Relaxed structures: Fm-3m LaBi(100) on Fm-3m LuN(100)

5 cells of LaBi(100) on 10 of LuN(100), with [031] along [01-2]; the film is strained by +0.6% and +0.6% in the plane and +0.1% along its normal. The learned potential PET-MAD placed the film on the substrate, for up to three pairs of terminations. DFT then relaxed up to 6 Å on each side of the interface, with the rest of the substrate held and the rest of the film rigid, and the same atoms of each slab alone.

The interface (20 Bi, 20 La, 100 Lu and 100 N atoms), relaxed in r2SCAN+rVV10:
240
Lattice="3.3346 10.0038 0 -10.0038 3.3346 0 0 0 48" pbc="T T F"
N 0.001 0.001 6.904
Lu -5.001 1.668 6.903
Lu -1.666 1.668 6.903
N -6.668 3.335 6.904
N -3.334 3.335 6.904
N 0.001 3.335 6.904
Lu -8.335 5.002 6.903
Lu -5.001 5.002 6.903
Lu -1.666 5.002 6.903
Lu 1.668 5.002 6.903
N -6.668 6.67 6.904
N -3.334 6.67 6.904
N 0.001 6.67 6.904
Lu -5.001 8.337 6.903
Lu -1.666 8.337 6.903
Lu 1.668 8.337 6.903
N -6.668 10.004 6.904
N -3.334 10.004 6.904
N 0.001 10.004 6.904
Lu -5.001 11.672 6.903
N -5.002 1.67 9.185
N -1.668 1.67 9.185
Lu -10.002 3.334 9.204
Lu -6.668 3.334 9.204
Lu -3.333 3.334 9.204
Lu 0.002 3.334 9.204
N -8.337 5.004 9.185
N -5.002 5.004 9.185
N -1.667 5.004 9.185
N 1.667 5.004 9.185
Lu -6.668 6.668 9.204
Lu -3.333 6.668 9.204
Lu 0.002 6.668 9.204
N -5.002 8.339 9.185
N -1.667 8.339 9.185
N 1.667 8.339 9.185
Lu -6.668 10.003 9.204
Lu -3.333 10.003 9.204
Lu 0.002 10.003 9.204
N -5.002 11.673 9.185
N 0 0 11.545
Lu -5.002 1.667 11.545
Lu -1.667 1.667 11.545
N -6.669 3.335 11.545
N -3.335 3.335 11.545
N 0 3.335 11.545
Lu -8.336 5.002 11.545
Lu -5.002 5.002 11.545
Lu -1.667 5.002 11.545
Lu 1.667 5.002 11.545
N -6.669 6.669 11.545
N -3.335 6.669 11.545
N 0 6.669 11.545
Lu -5.002 8.336 11.545
Lu -1.667 8.337 11.545
Lu 1.667 8.337 11.545
N -6.669 10.004 11.545
N -3.335 10.004 11.545
N 0 10.004 11.545
Lu -5.002 11.671 11.545
Lu 0 0 13.903
N -5.002 1.667 13.903
N -1.667 1.667 13.903
Lu -6.669 3.335 13.903
Lu -3.335 3.335 13.903
Lu 0 3.335 13.903
N -8.336 5.002 13.903
N -5.002 5.002 13.903
N -1.667 5.002 13.903
N 1.667 5.002 13.903
Lu -6.669 6.669 13.903
Lu -3.335 6.669 13.903
Lu 0 6.669 13.903
N -5.002 8.336 13.903
N -1.667 8.337 13.903
N 1.667 8.337 13.903
Lu -6.669 10.004 13.903
Lu -3.335 10.004 13.903
Lu 0 10.004 13.903
N -5.002 11.671 13.903
N 0 0 16.261
Lu -5.002 1.667 16.261
Lu -1.667 1.667 16.261
N -6.669 3.335 16.261
N -3.335 3.335 16.261
N 0 3.335 16.261
Lu -8.336 5.002 16.261
Lu -5.002 5.002 16.261
Lu -1.667 5.002 16.261
Lu 1.667 5.002 16.261
N -6.669 6.669 16.261
N -3.335 6.669 16.261
N 0 6.669 16.261
Lu -5.002 8.336 16.261
Lu -1.667 8.337 16.261
Lu 1.667 8.337 16.261
N -6.669 10.004 16.261
N -3.335 10.004 16.261
N 0 10.004 16.261
Lu -5.002 11.671 16.261
Lu 0 0 18.618
N -5.002 1.667 18.618
N -1.667 1.667 18.618
Lu -6.669 3.335 18.618
Lu -3.335 3.335 18.618
Lu 0 3.335 18.618
N -8.336 5.002 18.618
N -5.002 5.002 18.618
N -1.667 5.002 18.618
N 1.667 5.002 18.618
Lu -6.669 6.669 18.618
Lu -3.335 6.669 18.618
Lu 0 6.669 18.618
N -5.002 8.336 18.618
N -1.667 8.337 18.618
N 1.667 8.337 18.618
Lu -6.669 10.004 18.618
Lu -3.335 10.004 18.618
Lu 0 10.004 18.618
N -5.002 11.671 18.618
N 0 0 20.976
Lu -5.002 1.667 20.976
Lu -1.667 1.667 20.976
N -6.669 3.335 20.976
N -3.335 3.335 20.976
N 0 3.335 20.976
Lu -8.336 5.002 20.976
Lu -5.002 5.002 20.976
Lu -1.667 5.002 20.976
Lu 1.667 5.002 20.976
N -6.669 6.669 20.976
N -3.335 6.669 20.976
N 0 6.669 20.976
Lu -5.002 8.336 20.976
Lu -1.667 8.337 20.976
Lu 1.667 8.337 20.976
N -6.669 10.004 20.976
N -3.335 10.004 20.976
N 0 10.004 20.976
Lu -5.002 11.671 20.976
Lu 0 0 23.334
N -5.002 1.667 23.334
N -1.667 1.667 23.334
Lu -6.669 3.335 23.334
Lu -3.335 3.335 23.334
Lu 0 3.335 23.334
N -8.336 5.002 23.334
N -5.002 5.002 23.334
N -1.667 5.002 23.334
N 1.667 5.002 23.334
Lu -6.669 6.669 23.334
Lu -3.335 6.669 23.334
Lu 0 6.669 23.334
N -5.002 8.336 23.334
N -1.667 8.337 23.334
N 1.667 8.337 23.334
Lu -6.669 10.004 23.334
Lu -3.335 10.004 23.334
Lu 0 10.004 23.334
N -5.002 11.671 23.334
Lu 1.669 5.003 25.607
N 0 0 25.702
Lu -5.003 1.667 25.705
Lu -1.685 1.67 25.716
N -6.654 3.31 25.746
N -3.359 3.319 25.744
N -0.011 3.331 25.654
Lu -8.344 4.983 25.668
Lu -5.005 4.985 25.717
Lu -1.685 5.01 25.668
N -6.665 6.658 25.656
N -3.334 6.67 25.702
N -0.004 6.682 25.657
Lu -4.983 8.33 25.673
Lu -1.664 8.354 25.721
Lu 1.675 8.354 25.672
N -6.657 10.008 25.659
N -3.31 10.019 25.75
N -0.016 10.028 25.747
Lu -4.985 11.667 25.721
N 1.667 5.001 27.781
Lu 0.036 3.383 27.903
N -8.371 5.03 27.908
N -1.64 5.033 27.906
Lu 0.048 6.63 27.912
Lu -6.718 6.704 27.908
N -5.027 8.301 27.917
N 1.7 8.312 27.914
Lu -6.708 9.955 27.917
Lu -0.001 0.004 28.017
N -1.62 1.721 28.004
N -5.053 5.051 28.003
Lu -3.334 6.666 28.018
N -1.615 8.288 28.017
N -5.052 11.622 28.015
Lu -6.722 3.406 28.118
Lu -3.265 3.389 28.113
Lu 0.054 9.937 28.121
Lu -3.402 9.951 28.126
N -5.001 1.675 28.467
La -4.996 1.704 30.97
Bi 1.672 5.049 30.991
Bi -2.982 4.376 31.246
La -0.366 2.317 31.306
Bi -7.655 3.726 31.253
La -5.601 6.345 31.302
La -1.056 7.095 31.299
Bi -3.678 9.056 31.264
Bi 1.004 9.7 31.256
La -6.286 11.109 31.296
Bi -4.993 1.714 34.541
Bi -0.316 2.38 34.545
La -7.633 3.695 34.529
La -3.013 4.355 34.528
La 1.675 5.052 34.511
Bi -5.661 6.394 34.544
Bi -0.996 7.04 34.545
La -3.642 9.08 34.532
La 0.98 9.736 34.531
Bi -6.339 11.054 34.544
Bi -7.665 3.714 37.814
Bi -2.997 4.381 37.814
Bi 1.672 5.048 37.814
Bi -3.664 9.049 37.814
Bi 1.005 9.716 37.814
La -4.992 1.717 37.876
La -0.324 2.384 37.876
La -5.659 6.386 37.876
La -0.991 7.052 37.876
La -6.326 11.054 37.876
La -7.663 3.723 41.021
La -2.995 4.39 41.021
La 1.673 5.056 41.021
La -3.662 9.058 41.021
La 1.006 9.725 41.021
Bi -4.995 1.718 41.161
Bi -0.327 2.385 41.161
Bi -5.662 6.386 41.161
Bi -0.994 7.053 41.161
Bi -6.329 11.055 41.161

The strained slab of Fm-3m LaBi(100) alone (20 Bi and 20 La atoms), relaxed in r2SCAN+rVV10:
40
Lattice="3.3346 10.0038 0 -10.0038 3.3346 0 0 0 23.04" pbc="T T F"
Bi -7.66 3.726 6.516
Bi -2.992 4.393 6.516
Bi 1.677 5.06 6.516
Bi -3.659 9.061 6.516
Bi 1.01 9.728 6.516
La -4.992 1.725 6.675
La -0.324 2.392 6.675
La -5.659 6.393 6.675
La -0.991 7.06 6.675
La -6.326 11.062 6.675
La -7.656 3.722 9.847
La -2.987 4.389 9.847
La 1.681 5.056 9.847
La -3.654 9.057 9.847
La 1.014 9.724 9.847
Bi -4.988 1.721 9.908
Bi -0.32 2.388 9.908
Bi -5.655 6.389 9.908
Bi -0.987 7.056 9.908
Bi -6.322 11.058 9.908
La -4.979 1.715 13.217
La -0.311 2.382 13.217
Bi -7.652 3.712 13.155
Bi -2.983 4.379 13.155
La -5.646 6.384 13.217
La -0.978 7.051 13.217
Bi -8.319 8.381 13.155
Bi -3.65 9.048 13.155
Bi 1.018 9.715 13.155
La -6.313 11.052 13.217
La -7.65 3.721 16.361
La -2.981 4.388 16.361
La -8.317 8.389 16.361
La -3.648 9.056 16.361
La 1.02 9.723 16.361
Bi -4.982 1.716 16.501
Bi -0.314 2.383 16.501
Bi -5.649 6.385 16.501
Bi -0.98 7.051 16.501
Bi -6.316 11.053 16.501
